Relaxed structures: Pbcn W2C(101) on Pnma SrV2O6(100)

2 cells of W2C(101) on 2 of SrV2O6(100), with [10-1] along [010]; the film is strained by +4.0% and +3.4% in the plane and −2.5% along its normal. The learned potential PET-MAD placed the film on the substrate, for up to three pairs of terminations. DFT then relaxed up to 6 Å on each side of the interface, with the rest of the substrate held and the rest of the film rigid, and the same atoms of each slab alone.

The interface (28 C, 96 O, 16 Sr, 32 V and 56 W atoms), relaxed in r2SCAN+rVV10:
228
Lattice="7.2916 0 0 0 12.5364 0 0 0 48" pbc="T T F"
O 2.731 7.79 7.39
O 6.376 7.79 7.39
V 2.733 8.053 8.938
V 6.379 8.053 8.938
O 2.732 9.717 9.233
O 6.378 9.717 9.233
O 0.909 7.604 9.364
O 4.555 7.604 9.364
O 2.734 0.281 10.004
O 6.38 0.281 10.004
Sr 0.91 11.001 10.328
Sr 4.555 11.001 10.328
O 2.733 7.029 10.818
O 6.379 7.029 10.818
O 2.738 2.771 11.027
O 6.384 2.771 11.027
V 0.913 7.399 11.28
V 4.559 7.399 11.28
V 2.734 1.184 11.395
V 6.38 1.184 11.395
O 0.911 0.877 11.917
O 4.557 0.877 11.917
O 0.915 8.892 11.874
O 4.561 8.892 11.874
O 2.733 11.16 12.163
O 6.379 11.16 12.163
Sr 2.733 4.689 12.638
Sr 6.379 4.689 12.638
O 0.912 6.295 12.599
O 4.558 6.295 12.599
O 2.733 1.16 13.473
O 6.379 1.16 13.473
O 0.911 3.212 13.569
O 4.557 3.212 13.569
V 0.909 1.587 13.832
V 4.555 1.587 13.832
V 2.734 10.917 13.796
V 6.379 10.917 13.796
O 2.735 9.302 14.117
O 6.381 9.302 14.117
O 0.912 11.394 14.124
O 4.557 11.394 14.124
O 2.734 5.989 14.794
O 6.38 5.989 14.794
Sr 0.911 7.787 15.066
Sr 4.557 7.787 15.066
O 0.911 1.328 15.48
O 4.557 1.328 15.48
O 2.734 11.711 15.676
O 6.38 11.711 15.676
O 2.734 3.578 15.895
O 6.38 3.578 15.895
V 0.911 11.422 16.157
V 4.557 11.422 16.157
V 2.734 5.154 16.267
V 6.38 5.154 16.267
O 0.911 9.846 16.53
O 4.557 9.846 16.53
O 0.911 5.443 16.748
O 4.557 5.443 16.748
O 2.734 7.596 16.944
O 6.38 7.596 16.944
Sr 2.734 1.518 17.359
Sr 6.38 1.518 17.359
O 0.911 12.257 17.63
O 4.557 12.257 17.63
O 2.734 5.152 18.314
O 6.38 5.152 18.314
O 0.911 3.062 18.364
O 4.557 3.062 18.364
V 2.734 7.85 18.597
V 6.38 7.85 18.597
V 0.911 4.686 18.659
V 4.557 4.686 18.659
O 0.911 7.384 18.941
O 4.557 7.384 18.941
O 2.734 9.475 18.892
O 6.38 9.475 18.892
O 2.734 0.279 19.626
O 6.38 0.279 19.626
Sr 0.911 11.018 19.897
Sr 4.557 11.018 19.897
O 0.911 4.941 20.312
O 4.557 4.941 20.312
O 2.734 7.093 20.508
O 6.38 7.093 20.508
O 2.734 2.69 20.726
O 6.38 2.69 20.726
V 0.911 7.383 20.989
V 4.557 7.383 20.989
V 2.734 1.114 21.098
V 6.38 1.114 21.098
O 0.911 8.958 21.361
O 4.557 8.958 21.361
O 0.911 0.825 21.58
O 4.557 0.825 21.58
O 2.734 11.209 21.775
O 6.38 11.209 21.775
Sr 2.734 4.75 22.19
Sr 6.38 4.75 22.19
O 0.911 6.547 22.462
O 4.557 6.547 22.462
O 0.803 3.136 23.097
O 4.671 3.094 23.096
O 6.392 0.97 23.216
O 2.725 1.08 23.177
V 6.37 11.187 23.422
V 4.567 1.524 23.534
V 0.903 1.56 23.521
V 2.744 11.171 23.465
O 2.771 9.556 23.798
O 6.281 9.572 23.823
O 0.875 11.549 23.894
O 4.585 11.643 23.871
O 2.611 6.477 24.329
O 6.378 6.45 24.444
Sr 0.846 8.129 24.361
Sr 4.522 7.996 24.535
O 2.77 3.846 24.662
O 4.543 1.399 25.235
O 0.931 1.454 25.215
O 6.228 3.784 25.452
V 2.688 5.239 25.474
O 2.722 11.883 25.456
V 6.329 5.379 25.806
O 6.397 11.829 25.832
V 0.93 11.455 25.938
V 4.527 11.518 25.907
O 4.373 5.79 26.006
O 0.921 5.582 26.054
O 1.005 9.873 26.278
O 4.478 9.945 26.258
Sr 6.417 1.536 26.89
Sr 2.725 1.822 26.927
O 2.619 4.388 27.285
V 4.542 4.713 27.559
O 1.305 12.286 27.648
O 6.17 5.721 27.713
O 4.239 12.354 27.696
V 0.622 4.85 27.752
O 4.867 3.001 28.001
O 0.501 3.117 28.207
O 5.152 8.03 28.53
O 1.159 6.487 28.593
W 2.623 11.242 28.811
W 2.717 5.289 29.149
W 5.069 6.329 29.587
W 4.814 12.255 29.718
W 4.845 9.325 29.814
C 6.321 10.867 29.768
C 2.705 9.455 29.873
C 2.754 3.242 29.962
W 4.806 3.174 30.005
C 6.302 4.656 30.022
W 0.691 3.37 30.305
W 0.582 12.242 30.346
W 0.658 9.606 30.444
W 0.557 6.047 30.522
W 3.029 7.846 31.329
W 2.931 1.612 31.392
C 0.766 1.564 31.53
W 2.915 11.036 31.458
W 2.971 4.694 31.581
C 4.465 0.028 31.734
C 4.484 6.323 31.697
C 0.844 7.862 31.662
W 5.947 1.611 31.883
W 5.96 7.878 31.97
W 5.94 10.989 32.02
W 5.845 4.729 32.079
W 0.992 0.07 33.059
W 0.948 3.053 33.186
W 1.006 6.352 33.154
W 0.94 9.382 33.172
C 6.095 3.068 33.43
C 6.089 9.379 33.427
C 2.399 4.701 33.521
C 2.41 10.991 33.458
W 3.937 3.123 33.718
W 3.897 6.293 33.746
W 3.94 9.409 33.687
W 3.914 12.526 33.729
W 6.236 4.694 34.846
W 6.236 10.962 34.846
W 6.245 1.558 34.887
W 6.245 7.827 34.887
C 4.087 1.588 35.148
C 4.087 7.857 35.148
C 0.418 6.257 35.15
C 0.418 12.526 35.15
W 1.92 1.574 35.401
W 1.92 7.842 35.401
W 1.913 4.702 35.451
W 1.913 10.971 35.451
W 4.217 6.253 36.52
W 4.217 12.521 36.52
W 4.2 3.088 36.62
W 4.2 9.357 36.62
C 2.04 3.116 36.864
C 5.668 4.681 36.854
C 2.04 9.384 36.864
C 5.668 10.949 36.854
W 7.137 0.017 37.138
W 7.192 3.137 37.096
W 7.137 6.285 37.138
W 7.192 9.405 37.096
W 2.307 4.766 38.294
W 2.307 11.034 38.294
W 2.259 1.559 38.35
W 2.259 7.827 38.35
C 0.048 1.545 38.564
C 0.048 7.813 38.564
C 3.709 0.029 38.659
W 5.149 1.541 38.738
C 3.709 6.297 38.659
W 5.149 7.809 38.738
W 5.249 4.796 38.862
W 5.249 11.064 38.862
W 0.324 5.986 39.69
W 0.324 12.255 39.69
W 7.287 3.148 39.839
W 7.287 9.416 39.839
W 3.151 3.238 40.126
W 3.151 9.506 40.126
C 5.245 3.075 40.189
C 5.245 9.343 40.189
C 1.542 4.492 40.38
C 1.542 10.76 40.38

The strained slab of Pbcn W2C(101) alone (28 C and 56 W atoms), relaxed in r2SCAN+rVV10:
84
Lattice="7.2916 0 0 0 12.5364 0 0 0 25.6" pbc="T T F"
W 2.258 5.021 7.103
W 2.259 11.289 7.103
C 5.999 4.557 7.796
C 5.999 10.825 7.796
C 2.326 3.121 7.889
W 4.535 6.031 7.915
C 2.326 9.389 7.89
W 4.535 12.3 7.915
W 4.504 3.116 8.106
W 4.504 9.384 8.107
W 0.237 3.244 8.48
W 0.164 5.954 8.496
W 0.237 9.512 8.48
W 0.164 12.222 8.496
W 2.536 1.557 9.362
W 2.536 7.825 9.362
W 2.539 4.661 9.539
W 2.539 10.929 9.539
C 0.404 1.489 9.705
C 0.404 7.757 9.705
C 4.051 6.231 9.836
C 4.051 12.499 9.836
W 5.544 1.559 9.951
W 5.544 7.827 9.951
W 5.478 4.612 10.113
W 5.478 10.88 10.113
W 0.518 3.03 11.223
W 0.555 6.22 11.172
W 0.518 9.298 11.223
W 0.555 12.488 11.172
C 5.66 2.998 11.501
C 1.98 4.629 11.541
C 5.66 9.266 11.501
C 1.98 10.897 11.541
W 3.502 3.046 11.769
W 3.457 6.196 11.816
W 3.502 9.314 11.769
W 3.457 12.464 11.816
W 5.812 4.608 12.91
W 5.812 10.877 12.91
W 5.821 1.473 12.95
W 5.821 7.741 12.95
C 3.663 1.503 13.211
C 7.286 6.172 13.213
C 3.663 7.771 13.211
C 7.286 12.44 13.213
W 1.496 1.488 13.464
W 1.488 4.617 13.514
W 1.496 7.756 13.464
W 1.488 10.885 13.514
W 3.793 6.168 14.584
W 3.793 12.436 14.584
W 3.776 3.003 14.683
W 3.776 9.271 14.683
C 1.616 3.031 14.928
C 5.244 4.596 14.917
C 1.616 9.299 14.928
C 5.244 10.864 14.917
W 6.767 3.052 15.159
W 6.713 6.2 15.201
W 6.767 9.32 15.159
W 6.713 12.468 15.201
W 1.835 1.474 16.413
W 1.883 4.681 16.357
W 1.835 7.742 16.413
W 1.883 10.949 16.357
C 6.916 1.46 16.627
C 6.916 7.728 16.627
C 3.285 6.212 16.722
C 3.285 12.48 16.722
W 4.725 1.456 16.802
W 4.725 7.724 16.802
W 4.825 4.71 16.925
W 4.825 10.979 16.925
W 7.191 5.901 17.753
W 7.191 12.169 17.753
W 6.863 3.063 17.902
W 6.863 9.331 17.902
W 2.727 3.152 18.19
W 2.727 9.421 18.19
C 4.821 2.989 18.252
C 4.821 9.258 18.252
C 1.118 4.406 18.444
C 1.118 10.675 18.444

The interface (28 C, 96 O, 16 Sr, 32 V and 56 W atoms), relaxed in r2SCAN+rVV10:
228
Lattice="7.2916 0 0 0 12.5364 0 0 0 48" pbc="T T F"
O 2.731 7.79 7.116
O 6.376 7.79 7.116
V 2.733 8.053 8.664
V 6.379 8.053 8.664
O 2.732 9.717 8.959
O 6.378 9.717 8.959
O 0.909 7.604 9.091
O 4.555 7.604 9.091
O 2.734 0.281 9.73
O 6.38 0.281 9.73
Sr 0.91 11.001 10.054
Sr 4.555 11.001 10.054
O 2.733 7.029 10.543
O 6.379 7.029 10.543
O 2.738 2.771 10.753
O 6.384 2.771 10.753
V 0.913 7.399 11.006
V 4.559 7.399 11.006
V 2.734 1.184 11.121
V 6.38 1.184 11.121
O 0.911 0.877 11.643
O 4.557 0.877 11.643
O 0.915 8.892 11.6
O 4.561 8.892 11.6
O 2.733 11.16 11.889
O 6.379 11.16 11.889
O 0.912 6.295 12.325
O 4.558 6.295 12.325
Sr 2.733 4.689 12.364
Sr 6.379 4.689 12.364
O 2.733 1.16 13.199
O 6.379 1.16 13.199
O 0.911 3.212 13.295
O 4.557 3.212 13.295
V 2.734 10.917 13.522
V 6.379 10.917 13.522
V 0.909 1.587 13.558
V 4.555 1.587 13.558
O 2.735 9.302 13.843
O 6.381 9.302 13.843
O 0.912 11.394 13.85
O 4.557 11.394 13.85
O 2.734 5.989 14.52
O 6.38 5.989 14.52
Sr 0.911 7.787 14.792
Sr 4.557 7.787 14.792
O 0.911 1.328 15.206
O 4.557 1.328 15.206
O 2.734 11.711 15.402
O 6.38 11.711 15.402
O 2.734 3.578 15.621
O 6.38 3.578 15.621
V 0.911 11.422 15.884
V 4.557 11.422 15.884
V 2.734 5.154 15.993
V 6.38 5.154 15.993
O 0.911 9.846 16.256
O 4.557 9.846 16.256
O 0.911 5.443 16.474
O 4.557 5.443 16.474
O 2.734 7.596 16.67
O 6.38 7.596 16.67
Sr 2.734 1.518 17.085
Sr 6.38 1.518 17.085
O 0.911 12.257 17.356
O 4.557 12.257 17.356
O 2.734 5.152 18.041
O 6.38 5.152 18.041
O 0.911 3.062 18.09
O 4.557 3.062 18.09
V 2.734 7.85 18.323
V 6.38 7.85 18.323
V 0.911 4.686 18.385
V 4.557 4.686 18.385
O 2.734 9.475 18.618
O 6.38 9.475 18.618
O 0.911 7.384 18.668
O 4.557 7.384 18.668
O 2.734 0.279 19.352
O 6.38 0.279 19.352
Sr 0.911 11.018 19.623
Sr 4.557 11.018 19.623
O 0.911 4.941 20.038
O 4.557 4.941 20.038
O 2.734 7.093 20.234
O 6.38 7.093 20.234
O 2.734 2.69 20.452
O 6.38 2.69 20.452
V 0.911 7.383 20.715
V 4.557 7.383 20.715
V 2.734 1.114 20.824
V 6.38 1.114 20.824
O 0.911 8.958 21.087
O 4.557 8.958 21.087
O 0.911 0.825 21.306
O 4.557 0.825 21.306
O 2.734 11.209 21.502
O 6.38 11.209 21.502
Sr 2.734 4.75 21.916
Sr 6.38 4.75 21.916
O 0.911 6.547 22.188
O 4.557 6.547 22.188
O 2.734 1.084 22.879
O 6.38 1.105 22.887
O 0.926 3.203 22.873
O 4.542 3.192 22.869
V 0.915 1.593 23.207
V 4.553 1.586 23.215
V 2.74 11.025 23.157
V 6.375 11.017 23.159
O 2.755 9.402 23.458
O 6.359 9.395 23.458
O 0.913 11.437 23.551
O 4.556 11.464 23.553
O 6.402 6.269 24.219
Sr 0.923 7.911 24.234
O 2.708 6.237 24.27
Sr 4.543 7.868 24.266
O 0.932 1.378 24.862
O 4.537 1.385 24.878
O 6.362 3.642 25.028
O 6.375 11.709 25.137
O 2.757 3.627 25.159
O 2.741 11.701 25.16
V 6.386 5.176 25.545
V 2.725 5.165 25.65
V 0.911 11.382 25.632
V 4.56 11.394 25.651
O 0.902 5.612 26.028
O 4.557 5.675 25.964
O 0.904 9.795 25.984
O 4.567 9.808 26.004
Sr 6.388 1.511 26.581
Sr 2.726 1.474 26.671
O 0.892 12.288 27.042
O 4.58 12.296 27.082
O 6.371 5.169 27.434
O 0.893 3.044 27.595
V 4.531 4.715 27.594
O 2.701 5.148 27.645
V 0.892 4.691 27.734
O 4.583 2.997 27.947
O 4.799 5.181 29.339
O 0.582 4.944 29.511
C 6.337 1.775 30.144
W 4.962 3.283 30.083
C 6.364 8.056 30.119
C 2.65 0.366 30.331
W 5.014 9.67 30.292
W 4.711 0.34 30.409
C 2.639 6.628 30.487
W 4.677 6.771 30.489
W 0.643 0.536 30.761
W 0.371 3.39 30.826
W 0.618 6.75 30.772
W 0.352 9.606 30.889
W 2.764 2.087 31.67
W 2.717 8.373 31.727
W 2.769 11.391 31.812
C 4.287 3.591 32.004
W 2.741 5.184 32.036
C 0.635 11.404 32.032
C 0.612 5.113 32.101
C 4.314 9.837 32.13
W 5.77 11.437 32.299
W 5.757 1.964 32.374
W 5.75 5.105 32.37
W 5.814 8.235 32.417
W 0.803 0.419 33.519
W 0.807 3.493 33.457
W 0.789 6.696 33.547
W 0.807 9.806 33.472
C 2.318 1.981 33.719
C 5.95 0.378 33.804
C 5.939 6.637 33.829
C 2.306 8.265 33.752
W 3.784 0.417 34.064
W 3.831 3.472 34.078
W 3.783 6.677 34.087
W 3.787 9.778 34.113
W 6.1 1.966 35.198
W 6.11 5.099 35.238
W 6.1 8.234 35.198
W 6.11 11.367 35.238
C 0.283 3.53 35.502
C 3.951 5.129 35.499
C 0.283 9.798 35.502
C 3.951 11.397 35.499
W 1.777 1.975 35.802
W 1.784 5.114 35.752
W 1.777 8.243 35.802
W 1.784 11.382 35.752
W 4.094 3.541 36.902
W 4.094 9.809 36.902
W 4.098 0.394 36.955
W 4.098 6.662 36.955
C 1.913 0.369 37.161
C 5.543 1.975 37.237
C 1.913 6.637 37.161
C 5.543 8.244 37.237
W 7.051 0.415 37.456
W 7.014 3.545 37.501
W 7.051 6.683 37.456
W 7.014 9.813 37.501
W 2.104 1.927 38.586
W 2.104 8.195 38.586
W 2.07 5.178 38.709
W 2.07 11.446 38.709
C 3.547 3.563 38.88
C 7.201 5.125 38.939
C 3.547 9.831 38.88
C 7.201 11.393 38.939
W 5.082 5.105 39.171
W 5.082 11.373 39.171
W 5.122 2.066 39.292
W 5.122 8.334 39.292
W 0.23 3.338 40.092
W 0.23 9.607 40.092
W 7.249 0.544 40.203
W 7.249 6.812 40.203
W 3.105 0.445 40.546
W 3.105 6.713 40.546
C 5.192 0.383 40.578
C 5.192 6.651 40.578
W 2.841 3.45 40.719
W 2.841 9.718 40.719
C 1.522 1.818 40.863
C 1.522 8.087 40.863

The strained slab of Pbcn W2C(101) alone (28 C and 56 W atoms), relaxed in r2SCAN+rVV10:
84
Lattice="7.2916 0 0 0 12.5364 0 0 0 24" pbc="T T F"
C 6.318 1.825 6.601
C 6.318 8.093 6.601
W 5.025 3.476 6.787
W 5.025 9.744 6.787
C 2.636 0.39 6.894
C 2.636 6.658 6.894
W 4.716 0.452 6.96
W 4.716 6.72 6.96
W 0.602 0.557 7.267
W 0.602 6.825 7.267
W 0.347 3.348 7.403
W 0.347 9.616 7.403
W 2.722 2.112 8.196
W 2.722 8.381 8.196
W 2.736 5.131 8.318
W 2.736 11.399 8.318
C 0.608 5.149 8.536
C 0.608 11.418 8.535
C 4.29 3.576 8.614
C 4.29 9.844 8.614
W 5.754 5.189 8.801
W 5.754 11.457 8.801
W 5.756 1.955 8.889
W 5.756 8.223 8.889
W 0.778 0.421 10.028
W 0.799 3.554 9.979
W 0.778 6.689 10.028
W 0.8 9.822 9.979
C 2.275 2.001 10.23
C 2.275 8.269 10.23
C 5.918 0.381 10.324
C 5.917 6.649 10.324
W 3.751 0.419 10.567
W 3.76 3.523 10.6
W 3.751 6.687 10.567
W 3.76 9.791 10.6
W 6.072 1.982 11.697
W 6.081 5.115 11.738
W 6.072 8.25 11.697
W 6.081 11.383 11.738
C 0.254 3.546 12.002
C 3.922 5.145 11.999
C 0.254 9.814 12.002
C 3.922 11.413 11.999
W 1.748 1.991 12.302
W 1.756 5.13 12.252
W 1.748 8.259 12.302
W 1.756 11.398 12.252
W 4.066 3.557 13.402
W 4.066 9.825 13.402
W 4.069 0.41 13.455
W 4.069 6.678 13.455
C 1.884 0.385 13.661
C 5.515 1.991 13.737
C 1.884 6.653 13.661
C 5.515 8.259 13.737
W 7.023 0.43 13.956
W 6.986 3.561 14
W 7.023 6.699 13.956
W 6.986 9.829 14
W 2.076 1.942 15.085
W 2.076 8.211 15.085
W 2.041 5.194 15.209
W 2.041 11.462 15.209
C 3.518 3.579 15.38
C 7.173 5.141 15.439
C 3.518 9.847 15.38
C 7.173 11.409 15.439
W 5.054 5.12 15.671
W 5.054 11.389 15.671
W 5.093 2.082 15.792
W 5.093 8.35 15.792
W 0.202 3.354 16.591
W 0.202 9.622 16.591
W 7.22 0.559 16.703
W 7.22 6.828 16.703
W 3.077 0.461 17.046
W 3.077 6.729 17.046
C 5.164 0.399 17.078
C 5.164 6.667 17.078
W 2.812 3.466 17.218
W 2.812 9.734 17.218
C 1.493 1.834 17.363
C 1.493 8.102 17.363

The interface (28 C, 96 O, 16 Sr, 32 V and 56 W atoms), relaxed in r2SCAN+rVV10:
228
Lattice="7.2916 0 0 0 12.5364 0 0 0 48" pbc="T T F"
O 2.731 7.79 6.793
O 6.376 7.79 6.793
V 2.733 8.053 8.341
V 6.379 8.053 8.341
O 2.732 9.717 8.636
O 6.378 9.717 8.636
O 0.909 7.604 8.767
O 4.555 7.604 8.767
O 2.734 0.281 9.407
O 6.38 0.281 9.407
Sr 0.91 11.001 9.731
Sr 4.555 11.001 9.731
O 2.733 7.029 10.22
O 6.379 7.029 10.22
O 2.738 2.771 10.43
O 6.384 2.771 10.43
V 0.913 7.399 10.683
V 4.559 7.399 10.683
V 2.734 1.184 10.797
V 6.38 1.184 10.797
O 0.911 0.877 11.32
O 4.557 0.877 11.32
O 0.915 8.892 11.277
O 4.561 8.892 11.277
O 2.733 11.16 11.566
O 6.379 11.16 11.566
Sr 2.733 4.689 12.041
Sr 6.379 4.689 12.041
O 0.912 6.295 12.002
O 4.558 6.295 12.002
O 2.733 1.16 12.876
O 6.379 1.16 12.876
O 0.911 3.212 12.972
O 4.557 3.212 12.972
V 0.909 1.587 13.235
V 4.555 1.587 13.235
V 2.734 10.917 13.199
V 6.379 10.917 13.199
O 2.735 9.302 13.52
O 6.381 9.302 13.52
O 0.912 11.394 13.527
O 4.557 11.394 13.527
O 2.734 5.989 14.197
O 6.38 5.989 14.197
Sr 0.911 7.787 14.469
Sr 4.557 7.787 14.469
O 0.911 1.328 14.883
O 4.557 1.328 14.883
O 2.734 11.711 15.079
O 6.38 11.711 15.079
O 2.734 3.578 15.297
O 6.38 3.578 15.297
V 0.911 11.422 15.56
V 4.557 11.422 15.56
V 2.734 5.154 15.67
V 6.38 5.154 15.67
O 0.911 9.846 15.933
O 4.557 9.846 15.933
O 0.911 5.443 16.151
O 4.557 5.443 16.151
O 2.734 7.596 16.347
O 6.38 7.596 16.347
Sr 2.734 1.518 16.761
Sr 6.38 1.518 16.761
O 0.911 12.257 17.033
O 4.557 12.257 17.033
O 2.734 5.152 17.717
O 6.38 5.152 17.717
O 0.911 3.062 17.767
O 4.557 3.062 17.767
V 2.734 7.85 18
V 6.38 7.85 18
V 0.911 4.686 18.062
V 4.557 4.686 18.062
O 0.911 7.384 18.344
O 4.557 7.384 18.344
O 2.734 9.475 18.295
O 6.38 9.475 18.295
O 2.734 0.279 19.029
O 6.38 0.279 19.029
Sr 0.911 11.018 19.3
Sr 4.557 11.018 19.3
O 0.911 4.941 19.715
O 4.557 4.941 19.715
O 2.734 7.093 19.911
O 6.38 7.093 19.911
O 2.734 2.69 20.129
O 6.38 2.69 20.129
V 0.911 7.383 20.392
V 4.557 7.383 20.392
V 2.734 1.114 20.501
V 6.38 1.114 20.501
O 0.911 8.958 20.764
O 4.557 8.958 20.764
O 0.911 0.825 20.983
O 4.557 0.825 20.983
O 2.734 11.209 21.178
O 6.38 11.209 21.178
Sr 2.734 4.75 21.593
Sr 6.38 4.75 21.593
O 0.911 6.547 21.864
O 4.557 6.547 21.864
O 0.907 3.204 22.549
O 2.735 1.109 22.554
O 6.381 1.105 22.558
O 4.562 3.21 22.567
V 2.74 10.997 22.833
V 6.377 10.997 22.833
V 0.912 1.596 22.883
V 4.557 1.596 22.888
O 2.759 9.373 23.121
O 6.362 9.373 23.121
O 0.913 11.415 23.22
O 4.557 11.443 23.218
Sr 0.916 7.893 23.936
O 2.711 6.245 23.964
O 6.42 6.23 23.985
Sr 4.565 7.842 23.965
O 0.917 1.373 24.539
O 4.555 1.378 24.541
O 2.675 3.622 24.788
O 6.452 3.636 24.841
O 2.735 11.685 24.808
O 6.381 11.688 24.802
V 2.742 5.15 25.306
V 0.912 11.364 25.3
V 4.558 11.373 25.304
V 6.397 5.168 25.354
O 4.559 9.786 25.649
O 4.575 5.613 25.7
O 0.911 9.778 25.662
O 0.915 5.622 25.818
Sr 2.722 1.479 26.342
Sr 6.394 1.492 26.292
O 0.903 12.266 26.71
O 4.563 12.275 26.722
O 2.723 5.137 27.196
O 4.559 2.969 27.276
O 6.41 5.125 27.318
V 4.548 4.621 27.364
V 0.927 4.724 27.572
O 0.971 2.968 27.703
O 4.33 4.996 29.159
O 1.125 5.056 29.216
C 2.676 1.726 29.823
W 1.078 3.083 29.896
C 2.781 7.964 29.884
C 6.319 3.124 30.101
C 6.355 9.401 30.088
W 1.144 9.254 30.162
W 4.256 3.126 30.367
W 4.037 6.445 30.425
W 4.303 9.309 30.42
W 3.971 0.273 30.507
W 6.31 1.438 31.371
W 6.302 7.647 31.379
W 6.379 10.964 31.48
W 6.396 4.613 31.611
C 0.536 6.166 31.647
C 4.192 10.971 31.598
C 0.554 12.492 31.605
C 4.199 4.666 31.714
W 1.979 1.503 31.873
W 1.969 7.688 31.925
W 2.024 10.961 31.872
W 2.023 4.693 32.004
W 4.38 3.079 33.147
W 4.393 6.203 33.096
W 4.376 9.403 33.117
W 4.414 12.466 33.076
C 5.88 1.509 33.378
C 2.223 3.084 33.357
C 5.859 7.813 33.363
C 2.216 9.378 33.35
W 0.07 3.092 33.65
W 0.08 9.373 33.638
W 0.078 0.001 33.714
W 0.052 6.296 33.75
W 2.378 1.498 34.752
W 2.35 4.653 34.827
W 2.384 7.782 34.766
W 2.371 10.919 34.83
C 0.23 4.62 35.098
C 3.853 6.219 35.101
C 0.23 10.888 35.098
C 3.853 12.487 35.101
W 5.347 1.506 35.401
W 5.355 4.635 35.351
W 5.347 7.774 35.401
W 5.355 10.903 35.351
W 0.363 3.092 36.546
W 0.361 6.197 36.501
W 0.363 9.36 36.546
W 0.361 12.465 36.501
C 1.847 1.506 36.756
C 5.478 3.118 36.79
C 1.847 7.774 36.756
C 5.478 9.386 36.79
W 3.32 3.098 37.089
W 3.296 6.207 37.13
W 3.32 9.366 37.089
W 3.296 12.475 37.13
W 5.633 1.525 38.175
W 5.633 7.793 38.175
W 5.6 4.562 38.352
W 5.6 10.83 38.352
C 7.068 6.156 38.471
C 7.068 12.424 38.471
C 3.444 4.655 38.611
C 3.444 10.924 38.611
W 1.277 1.485 38.741
W 1.277 7.754 38.741
W 1.316 4.574 38.875
W 1.316 10.843 38.875
W 3.687 0.168 39.827
W 3.589 2.907 39.827
W 3.687 6.436 39.827
W 3.589 9.175 39.827
W 6.635 3.035 40.222
W 6.635 9.303 40.222
W 6.611 0.084 40.391
C 5.154 1.57 40.416
C 1.512 3.067 40.37
W 6.611 6.353 40.391
C 5.154 7.838 40.416
C 1.512 9.335 40.37
W 1.599 1.185 41.16
W 1.599 7.453 41.16

The strained slab of Pbcn W2C(101) alone (28 C and 56 W atoms), relaxed in r2SCAN+rVV10:
84
Lattice="7.2916 0 0 0 12.5364 0 0 0 25.6" pbc="T T F"
C 2.707 1.751 7.125
C 2.707 8.019 7.125
W 1.103 3.024 7.446
C 6.301 3.161 7.366
W 1.103 9.292 7.446
C 6.301 9.429 7.366
W 4.247 3.074 7.718
W 4.247 9.342 7.718
W 3.938 0.232 7.82
W 3.938 6.5 7.82
W 6.28 1.434 8.673
W 6.28 7.702 8.673
W 6.345 4.703 8.784
W 6.345 10.971 8.784
C 4.167 4.69 8.941
C 0.515 6.217 8.893
C 4.167 10.958 8.941
C 0.515 12.485 8.893
W 1.95 1.456 9.188
W 1.995 4.71 9.175
W 1.95 7.724 9.188
W 1.995 10.978 9.175
W 4.357 3.148 10.437
W 4.409 6.203 10.382
W 4.357 9.416 10.437
W 4.409 12.472 10.382
C 5.848 1.549 10.663
C 2.201 3.133 10.651
C 5.848 7.817 10.663
C 2.201 9.401 10.651
W 0.065 3.12 10.931
W 0.065 9.388 10.931
W 0.035 0.018 11.013
W 0.035 6.286 11.013
W 2.353 1.527 12.049
W 2.353 7.795 12.049
W 2.343 4.672 12.136
W 2.343 10.941 12.136
C 0.204 4.641 12.387
C 3.827 6.24 12.389
C 0.204 10.909 12.387
C 3.827 12.508 12.389
W 5.329 4.655 12.64
W 5.329 10.924 12.64
W 5.322 1.527 12.69
W 5.322 7.795 12.69
W 0.337 3.113 13.834
W 0.335 6.218 13.789
W 0.337 9.381 13.834
W 0.335 12.486 13.789
C 1.821 1.527 14.044
C 1.821 7.795 14.044
C 5.452 3.139 14.078
C 5.452 9.407 14.078
W 3.294 3.119 14.377
W 3.27 6.228 14.418
W 3.294 9.387 14.377
W 3.27 12.496 14.418
W 5.607 1.546 15.463
W 5.607 7.814 15.463
W 5.574 4.583 15.641
W 5.574 10.851 15.641
C 7.042 6.177 15.76
C 7.042 12.445 15.76
C 3.418 4.676 15.899
C 3.418 10.945 15.899
W 1.251 1.506 16.029
W 1.251 7.774 16.029
W 1.29 4.595 16.163
W 1.29 10.864 16.163
W 3.661 0.189 17.115
W 3.563 2.928 17.115
W 3.661 6.457 17.115
W 3.563 9.196 17.115
W 6.61 3.056 17.511
W 6.61 9.324 17.511
W 6.585 0.105 17.679
C 5.128 1.591 17.704
C 1.486 3.088 17.658
W 6.585 6.374 17.679
C 5.128 7.859 17.704
C 1.486 9.356 17.658
W 1.573 1.206 18.448
W 1.573 7.474 18.448
